Relaxed structures: amorphous Al60Y20Zr15Si5 oxide

A learned potential made each cell by melting and quenching, and DFT then relaxed it at 0 K.

A cell of the glass, with its volume free (Al24O64Si2Y8Zr6), relaxed in r2SCAN+rVV10:
104
Lattice="10.7211 0 0 0 10.7211 0 0 0 10.7211" pbc="T T T"
O 0.246 8.653 0.013
Al 8.37 5.191 0.076
Y 5.589 3.793 0.165
Al 8.317 10.67 0.188
O 8.615 6.925 0.419
O 9.883 0.705 0.451
O 7.223 1.233 0.594
Al 4.774 7.334 0.644
O 1.629 5.892 0.833
Al 7.325 8.072 0.879
Y 0.61 3.909 1.015
O 4.782 10.568 1.195
Zr 2.991 1.766 1.301
O 4.555 5.626 1.287
O 2.074 10.566 1.337
O 7.639 4.324 1.446
O 3.519 8.19 1.549
O 8.148 9.463 1.644
Al 5.958 1.089 1.71
Y 1.27 7.917 1.792
O 2.567 3.609 1.905
O 4.975 2.534 1.968
O 6.145 7.473 2.008
Al 10.077 1.149 2.096
Al 3.473 9.793 2.243
O 0.875 1.89 2.53
O 10.164 4.588 2.716
Al 8.578 3.85 2.839
Zr 3.335 5.08 2.918
O 8.757 2.018 2.977
O 10.072 7.697 3.097
O 10.292 10.454 3.084
Al 9.112 9.136 3.16
O 3.499 0.725 3.27
O 6.295 0.803 3.405
O 2.136 6.558 3.619
Al 5.63 6.968 3.587
O 2.222 9.239 3.563
Zr 1.405 0.381 3.92
Al 7.882 0.869 4.074
O 5.043 5.359 4.1
Al 4.855 1.398 4.266
O 4.539 8.137 4.349
Y 0.009 6.057 4.42
O 8.163 4.291 4.537
O 8.156 9.885 4.478
O 7.043 7.129 4.617
O 2.943 3.978 4.685
Al 2.781 7.944 4.889
O 2.283 1.502 5.446
O 5.314 2.666 5.359
O 10.546 2.801 5.442
Al 7.465 5.674 5.455
O 0.992 7.777 5.517
O 4.916 0.14 5.583
Al 4.648 4.273 5.595
O 8.067 1.595 5.685
Al 8.896 3.156 5.747
Y 6.21 8.921 5.747
O 0.337 10.415 5.68
Al 1.554 3.193 5.812
O 9.061 6.244 6.139
O 1.025 5.01 6.155
O 2.624 9.487 6.192
Al 3.311 0.367 6.326
O 6.223 5.036 6.516
O 3.228 7.018 6.511
Si 0.841 9.046 6.5
Zr 9.272 0.107 6.759
O 9.77 8.752 6.824
Al 2.45 5.567 7.038
O 3.655 4.28 7.125
O 7.402 10.232 7.214
Si 8.96 7.413 7.287
Y 6.015 1.291 7.357
O 8.481 3.792 7.352
O 7.412 7.733 7.561
O 1.399 2.981 7.682
O 5.119 8.832 7.682
O 3.808 1.169 7.763
Al 6.873 4.339 8.032
Y 10.526 4.54 8.149
O 1.217 8.976 8.094
Zr 3.293 8.347 8.255
O 10.087 0.592 8.367
O 5.81 3.058 8.568
O 1.719 5.738 8.648
O 9.702 6.84 8.612
Zr 3.136 2.85 8.714
Al 6.68 9.053 8.745
O 6.071 10.687 9.24
O 3.181 9.929 9.545
O 7.091 5.067 9.611
O 3.729 7.125 9.829
O 8.355 9.249 9.766
Y 0.941 10.632 9.886
O 3.61 4.311 9.998
Al 9.589 7.925 10.02
Al 4.596 0.061 10.103
Al 2.678 5.771 10.141
O 9.855 4.45 10.223
O 4.215 1.783 10.322
O 6.079 8.175 10.34
O 1.686 2.188 10.388

A cell of the glass, with its volume free (Al24O64Si2Y8Zr6), relaxed in r2SCAN+rVV10:
104
Lattice="10.8017 0 0 0 10.8017 0 0 0 10.8017" pbc="T T T"
Si 2.744 8.608 0.035
Y 6.039 8.462 0.193
O 3.975 7.615 0.333
Al 9.519 9.707 0.323
O 10.228 7.995 0.361
O 6.95 2.169 0.56
O 7.604 6.765 0.586
Al 5.539 3.317 0.651
O 8.098 10.794 0.781
O 9.77 2.228 0.922
Y 0.647 0.999 1.445
Y 3.192 5.415 1.395
O 2.978 0.947 1.518
O 1.3 6.606 1.484
O 2.14 9.135 1.5
Al 8.284 1.589 1.604
O 6.715 4.331 1.806
O 10.341 9.984 1.966
Zr 8.256 5.557 2.109
O 4.969 9.636 2.129
O 1.873 3.538 2.157
O 4.518 3.485 2.155
Al 3.335 10.178 2.312
Zr 0.317 8.161 2.428
Al 3.203 2.443 2.509
O 9.479 7.082 2.884
O 9.393 4.098 3.075
O 4.434 5.892 3.232
O 8.309 1.374 3.316
Al 5.676 4.582 3.272
O 7.28 9.068 3.621
O 0.856 1.605 3.664
Zr 0.455 3.696 3.677
O 7.24 5.888 3.773
Al 5.613 9.545 3.773
O 2.759 10.257 3.966
O 3.554 1.837 4.106
O 1.118 8.087 4.324
Al 8.012 10.668 4.265
O 6.108 0.332 4.436
O 5.986 3.256 4.428
O 1.311 5.195 4.45
Al 4.299 6.798 4.727
Zr 8.472 7.569 4.66
O 4.479 8.566 4.708
Al 2.044 0.925 4.794
Y 8.187 3.151 4.818
O 9.392 9.508 4.784
Al 5.149 1.755 4.896
Al 2.49 8.952 5.241
Al 0.94 6.598 5.423
O 10.261 3.362 5.619
O 9.933 6.59 5.634
O 2.801 7.012 5.646
O 8.67 0.791 5.806
O 5.329 5.963 5.794
O 1.208 10.399 5.863
Al 10.178 10.479 6.105
O 2.006 2.206 6.152
O 7.342 7.801 6.316
O 4.64 1.359 6.543
O 7.82 4.919 6.63
Al 0.424 2.555 6.807
O 7.039 2.52 6.863
Al 7.623 0.945 7.23
O 2.877 8.903 7.239
O 6.714 10.286 7.174
Al 3.319 2.129 7.337
O 1.074 6.474 7.297
Zr 6.195 6.454 7.417
O 10.633 1.059 7.496
Al 2.714 7.089 7.471
O 9.897 9.38 7.511
Y 9.877 5.458 7.676
Si 7.346 3.832 7.751
Zr 7.981 8.877 7.985
Y 4.709 10.095 8.036
O 4.067 6.274 8.212
O 0.45 3.561 8.268
O 3.24 3.578 8.349
O 6.006 4.495 8.387
Y 1.159 10.089 8.421
O 2.938 0.843 8.455
O 8.262 6.834 8.513
O 5.915 8.157 8.614
O 8.584 3.658 8.743
O 8.027 0.925 8.944
Al 4.356 4.767 9.057
Al 1.788 3.659 9.418
Y 9.915 2.026 9.512
O 1.692 7.941 9.766
O 10.126 5.833 9.93
O 8.272 8.887 10.009
O 5.713 10.392 9.993
O 3.066 10.05 10.145
O 1.984 5.174 10.217
Al 8.886 7.121 10.21
O 10.693 10.729 10.206
Al 3.195 1.139 10.302
O 1.606 2.138 10.329
Al 6.959 0.702 10.357
O 4.574 2.168 10.439
Al 0.793 6.544 10.563
O 4.766 4.8 10.732

A cell of the glass, with its volume free (Al24O64Si2Y8Zr6), relaxed in r2SCAN+rVV10:
104
Lattice="10.635 0 0 0 10.635 0 0 0 10.635" pbc="T T T"
O 1.263 8.084 0.028
O 6.126 1.408 0.317
O 3.763 6.397 0.26
Zr 10.287 0.229 0.522
O 5.097 3.857 0.62
O 6.729 9.448 0.553
O 9.322 9.141 0.751
Y 7.392 5.207 0.994
O 9.603 4.421 1.115
Y 10.15 7.03 1.083
Al 2.443 7.274 1.124
Y 4.591 10.04 1.066
Al 2.369 2.718 1.189
O 0.605 2.386 1.326
O 3.427 1.375 1.498
Al 4.309 5.169 1.648
O 8.88 1.263 1.699
Al 7.166 1.603 1.755
O 1.289 6.067 1.765
Al 7.899 8.878 1.793
O 2.972 4.016 2.224
O 7.951 7.169 2.19
O 2.746 8.793 2.156
O 0.412 10.427 2.343
O 5.824 5.445 2.497
Zr 9.763 3.052 2.603
O 7.489 3.183 2.636
O 5.903 0.883 2.703
O 3.436 6.434 2.806
Al 4.266 1.534 3.02
Al 1.995 5.224 3.15
O 5.366 8.624 3.235
O 8.154 9.839 3.317
O 10.622 7.966 3.371
Al 1.282 9.192 3.401
Al 9.713 0.1 3.537
Al 3.732 8.035 3.496
O 0.5 4.173 3.561
O 4.771 2.987 3.861
O 3.801 0.234 4.035
Y 6.55 6.785 4.007
Al 6.504 3.312 4.138
O 9.481 1.737 4.222
Y 6.13 10.332 4.537
O 2.491 8.501 4.671
O 0.512 10.329 4.711
O 2.633 4.926 4.872
Al 10.061 7.315 4.92
Al 3.587 3.484 5.049
O 8.5 6.529 5.013
O 6.688 4.73 5.113
O 2.199 2.445 5.222
O 6.915 1.97 5.275
O 0.584 6.118 5.458
O 4.751 6.598 5.451
Zr 0.694 3.908 5.6
O 9.243 3.792 5.782
Y 2.677 0.244 5.943
Al 8.774 1.982 5.979
O 9.714 8.595 6.133
O 8.557 0.123 6.19
Al 8.269 5.222 6.183
O 6.513 8.816 6.186
Y 2.647 6.904 6.261
Al 10.345 10.333 6.274
O 4.899 0.299 6.38
O 4.631 3.585 6.486
Al 5.357 5.32 6.534
Al 8.14 9.132 6.739
O 10.46 1.634 6.764
Zr 5.921 1.795 7.225
O 6.921 5.501 7.35
O 3.432 8.945 7.335
O 0.997 10.185 7.446
O 1.235 4.664 7.486
Al 5.22 9.296 7.529
O 7.857 2.325 7.606
O 9.392 5.936 7.632
O 2.455 1.782 7.818
O 4.091 5.744 7.948
O 1.224 7.253 8.021
Si 0.309 5.894 8.206
Al 0.816 1.334 8.28
O 6.162 0.009 8.443
Y 3.122 3.711 8.462
O 8.171 8.838 8.483
O 5.654 7.937 8.636
Zr 7.572 6.837 8.77
O 5.153 2.747 8.88
Zr 1.965 9.054 9.009
Al 8.608 2.293 9.181
O 10.332 2.625 9.333
Al 4.726 6.63 9.393
Al 7.378 10.029 9.601
O 8.648 0.622 9.741
O 1.069 0.259 9.761
O 0.313 5.477 9.758
O 6.192 5.868 9.941
O 3.641 9.281 10.021
O 7.497 3.318 10.146
Si 5.903 2.875 10.298
O 2.084 3.539 10.318
O 8.609 6.528 10.321
Al 0.293 3.882 10.519

A cell of the glass, with its volume free (Al24O64Si2Y8Zr6), relaxed in r2SCAN+rVV10:
104
Lattice="10.8762 0 0 0 10.8762 0 0 0 10.8762" pbc="T T T"
O 8.439 10.427 0.044
O 9.281 4.397 0.105
Al 1.016 6.632 0.065
O 3.369 10.354 0.092
O 10.675 7.895 0.354
Zr 7.255 4.372 0.489
O 5.967 9.876 0.49
Al 4.791 0.311 0.675
O 0.436 0.582 0.947
O 2.918 1.993 0.875
O 5.169 4.066 0.885
Y 10.006 2.685 1.331
O 7.73 2.535 1.397
Al 7.564 9.834 1.432
O 4.769 6.576 1.513
O 1.116 6.326 1.779
O 0.984 3.614 2.012
O 7.146 8.242 2.129
O 5.044 1.04 2.239
O 7.235 5.475 2.229
Al 10.809 7.739 2.22
O 9.779 9.381 2.223
Al 2.303 2.529 2.431
Al 5.437 7.819 2.499
Al 6.757 1.803 2.674
O 7.21 0.019 2.775
Al 1.891 5.133 2.798
Zr 5.079 4.994 2.93
O 3.262 3.917 2.969
O 9.691 6.561 3.036
O 1.291 8.733 2.983
O 4.181 8.902 2.985
O 9.872 1.296 3.138
Al 7.869 6.912 3.152
Zr 0.326 10.562 3.233
O 5.981 3.265 3.385
O 9.399 3.743 3.396
O 1.893 1.172 3.495
O 3.188 6.342 3.626
O 5.996 6.801 3.938
Al 2.721 8.211 4.002
Zr 4.667 10.701 3.978
Al 10.196 5.177 4.068
Si 9.274 2.336 4.235
O 1.04 5.04 4.35
O 7.733 1.823 4.469
O 8.214 7.857 4.648
Y 8.098 10.011 4.63
O 3.121 9.871 5.046
O 10.377 10.241 4.987
O 4.406 1.492 5.076
O 4.95 4.902 5.33
O 5.933 9.934 5.27
O 1.833 7.496 5.381
Y 5.952 2.951 5.538
O 10.113 2.498 5.598
Zr 2.756 5.541 5.615
Y 2.315 1.475 5.709
O 9.539 5.278 5.705
Al 5.705 6.497 5.705
O 4.237 7.253 6.199
O 2.465 3.552 6.398
Y 9.044 7.263 6.534
Al 9.518 3.775 6.658
O 8.532 9.78 6.784
O 7.804 3.443 6.917
Y 4.481 9.268 6.903
Al 10.365 10.055 6.904
O 0.87 0.306 6.964
O 6.83 6.727 7.054
Al 1.577 7.731 7.093
O 10.83 8.335 7.113
O 1.981 6.025 7.458
O 3.536 0.464 7.696
O 5.748 2.282 7.684
O 2.504 8.975 7.993
Si 7.296 2.592 8.24
O 10.337 3.792 8.18
Al 1.872 0.088 8.339
O 8.066 1.215 8.416
Al 4.966 1.015 8.545
Y 1.726 3.907 8.47
Al 8.105 10.322 8.464
O 5.988 10.436 8.49
O 8.977 6.195 8.595
Al 7.35 6.783 8.79
O 9.89 10.185 8.785
O 7.513 8.545 9.121
O 1.808 1.639 9.323
Al 9.885 4.965 9.429
O 4.599 8.287 9.384
O 7.182 3.515 9.515
O 3.481 4.173 9.738
Al 2.906 8.921 9.834
Al 6.019 9.187 9.76
O 1.378 10.057 9.837
O 0.653 5.343 9.883
O 6.528 6.064 10.117
O 4.95 1.537 10.233
Y 4.368 6.12 10.349
O 2.489 7.365 10.458
Zr 10.316 9.853 10.726
Al 4.114 2.998 10.845
Al 1.965 0.717 10.85

A cell of the glass, with its volume free (Al24O64Si2Y8Zr6), relaxed in r2SCAN+rVV10:
104
Lattice="10.7388 0 0 0 10.7388 0 0 0 10.7388" pbc="T T T"
O 6.229 10.482 0.095
Si 3.797 3.076 0.432
O 5.27 3.799 0.502
Zr 9.262 5.991 0.502
O 9.145 8.079 0.569
Y 6.612 2.01 0.829
O 3.445 6.006 0.957
Zr 10.475 0.892 1.059
O 2.981 9.667 1.054
O 5.564 7.557 1.225
O 7.544 5.46 1.364
Al 1.724 6.048 1.416
O 8.79 1.642 1.66
O 1.066 4.358 1.658
O 3.288 2.908 1.988
O 0.115 9.625 2.047
Y 6.252 9.457 2.08
Al 1.853 9.193 2.221
O 10.159 6.515 2.305
Al 9.637 8.318 2.322
O 2.039 7.439 2.527
O 5.915 0.806 2.558
Zr 4.222 6.981 2.592
O 0.535 1.737 2.821
O 5.21 5.139 2.909
O 8.124 8.813 3.037
O 6.942 3.214 3.058
Al 6.988 5.157 3.055
Al 1.389 3.336 3.159
Al 4.077 3.867 3.24
O 4.535 8.829 3.458
Y 9.059 2.662 3.646
O 2.591 4.619 3.746
O 2.132 10.066 3.741
Al 5.959 1.911 3.844
Al 10.207 5.802 3.965
O 10.699 4.033 4.083
O 6.671 6.862 4.067
O 8.481 5.131 4.184
O 4.582 2.745 4.467
O 9.821 7.627 4.457
Al 8.045 7.921 4.701
Zr 0.867 0.509 4.791
O 3.973 6.573 4.755
Al 3.403 9.287 4.751
O 9.584 0.928 4.885
O 1.755 2.354 4.966
O 0.869 6.141 5.072
Al 2.564 5.681 5.171
O 6.478 0.984 5.286
Al 5.571 6.629 5.437
O 7.644 9.439 5.597
O 4.327 10.493 5.614
O 7.835 3.146 5.702
Al 0.446 7.826 5.68
O 2.215 8.427 5.764
Al 8.03 5.028 5.981
O 10.549 9.589 6.087
Al 5.962 9.961 6.051
Al 9.003 10.472 6.065
Y 3.557 1.788 6.233
O 6.164 5.156 6.227
O 5.435 8.153 6.284
O 8.104 6.859 6.373
O 1.893 0.286 6.513
Si 7.077 1.956 6.452
Y 0.625 3.791 6.508
O 2.715 4.711 6.598
O 9.395 4.568 7.029
O 8.127 0.916 7.169
O 5.804 2.556 7.301
O 0.657 7.339 7.356
Al 5.82 4.319 7.76
Zr 1.774 9.196 7.764
O 5.869 10.079 7.871
O 10.526 2.285 7.992
O 2.45 2.615 7.978
Al 5.26 8.392 8.014
Al 8.083 7.272 8.118
Al 2.81 4.341 8.417
O 3.604 8.63 8.539
O 8.709 8.909 8.469
O 4.463 4.954 8.633
O 1.062 4.858 8.664
Al 1.225 1.634 8.838
Zr 8.938 3.464 8.804
O 7.216 4.632 8.762
O 6.401 7.338 8.839
Al 0.433 6.596 8.94
O 1.928 0.055 9.086
O 9.333 6.491 9.175
Y 7.595 10.703 9.175
O 0.701 8.401 9.47
O 7.777 2.086 9.668
Al 9.832 8.897 9.878
Y 3.918 10.358 10.138
O 2.7 3.882 10.265
O 9.641 10.587 10.283
O 4.233 1.678 10.527
O 0.763 2.163 10.518
O 9.767 4.113 10.496
Y 5.527 5.857 10.536
Al 0.885 4.054 10.595
O 0.704 6.105 10.714

A cell of the glass, with its volume free (Al24O64Si2Y8Zr6), relaxed in r2SCAN+rVV10:
104
Lattice="10.757 0 0 0 10.757 0 0 0 10.757" pbc="T T T"
O 10.337 1.502 0.057
O 3.855 10.735 0.072
Al 4.636 1.584 0.188
O 3.543 2.939 0.344
Al 1.075 5.862 0.373
O 7.637 3.716 0.533
Al 0.224 3.025 0.753
O 6.744 7.878 1.261
Al 0.806 9.053 1.263
O 1.339 7.409 1.361
O 4.252 7.296 1.453
O 9.903 9.554 1.508
O 8.004 0.951 1.666
O 5.05 1.403 1.874
O 1.274 2.224 1.873
O 1.18 4.949 1.94
Zr 7.935 9.599 1.867
O 9.692 3.293 2.037
Al 7.997 4.383 2.137
Si 5.741 6.99 2.198
Y 10.232 0.925 2.328
O 6.383 5.486 2.326
Y 4.023 10.103 2.415
O 1.574 10.155 2.422
Y 3.186 2.815 2.556
O 9.204 5.64 2.733
Al 10.573 4.532 2.943
O 3.941 4.814 2.916
Y 2.606 6.504 2.955
O 6.194 9.948 2.998
Y 6.666 1.419 3.493
O 8.345 8.184 3.548
O 7.289 3.666 3.678
Al 5.496 4.405 3.678
O 5.392 7.49 3.723
O 3.276 0.886 3.824
O 8.626 0.069 3.903
Al 9.34 6.828 4.064
O 0.307 1.101 4.302
O 4.966 2.747 4.273
O 0.342 7.093 4.304
Al 1.811 10.615 4.269
O 2.8 9.014 4.368
O 0.187 4.17 4.548
Zr 7.037 9.156 4.795
O 3.094 6.502 5.146
O 5.704 5.247 5.226
Al 9.79 10.688 5.224
O 6.142 0.158 5.353
Al 3.72 1.883 5.371
O 2.632 3.326 5.431
O 8.565 6.048 5.45
O 0.53 9.726 5.416
Al 4.894 6.83 5.486
Zr 0.684 2.714 5.693
Zr 1.57 7.908 5.656
Zr 7.582 4.434 5.787
O 2.241 0.857 5.987
O 8.736 2.789 5.989
O 5.941 8.172 6.099
O 8.63 9.636 6.162
O 10.32 0.955 6.718
O 4.737 1.764 6.886
Y 2.784 5.062 6.95
Al 1.127 0.024 7.029
Al 5.781 0.336 7.047
O 1.366 6.666 7.338
O 4.463 6.72 7.314
Al 8.786 1.712 7.391
O 0.761 3.734 7.459
O 6.613 3.981 7.633
O 1.659 9.168 7.566
O 7.302 0.83 7.794
Al 5.434 8.167 7.853
Al 8.641 9.434 7.91
O 4.688 9.9 7.854
Al 5.28 2.906 8.088
O 9.865 8.107 8.195
O 3.841 3.839 8.441
O 9.227 5.38 8.44
O 7.16 8.624 8.353
O 1.572 0.664 8.671
Al 10.33 3.994 8.698
Al 1.134 7.824 8.686
O 9.077 2.754 8.78
O 9.434 10.677 8.9
Si 9.467 6.833 9.121
Zr 3.056 9.929 9.194
O 2.759 7.973 9.532
O 5.727 2.102 9.649
Y 7.159 4.87 9.63
Al 0.181 0.271 9.73
O 5.238 8.003 9.685
O 0.159 6.821 9.899
Al 3.789 4.324 10.12
O 8.149 6.959 10.062
Al 6.901 8.324 10.167
Y 7.942 1.359 10.267
O 0.291 4.283 10.31
O 5.156 5.434 10.264
O 1.036 9.608 10.333
O 2.684 5.636 10.44
Al 4.022 6.919 10.397
O 7.372 9.934 10.686
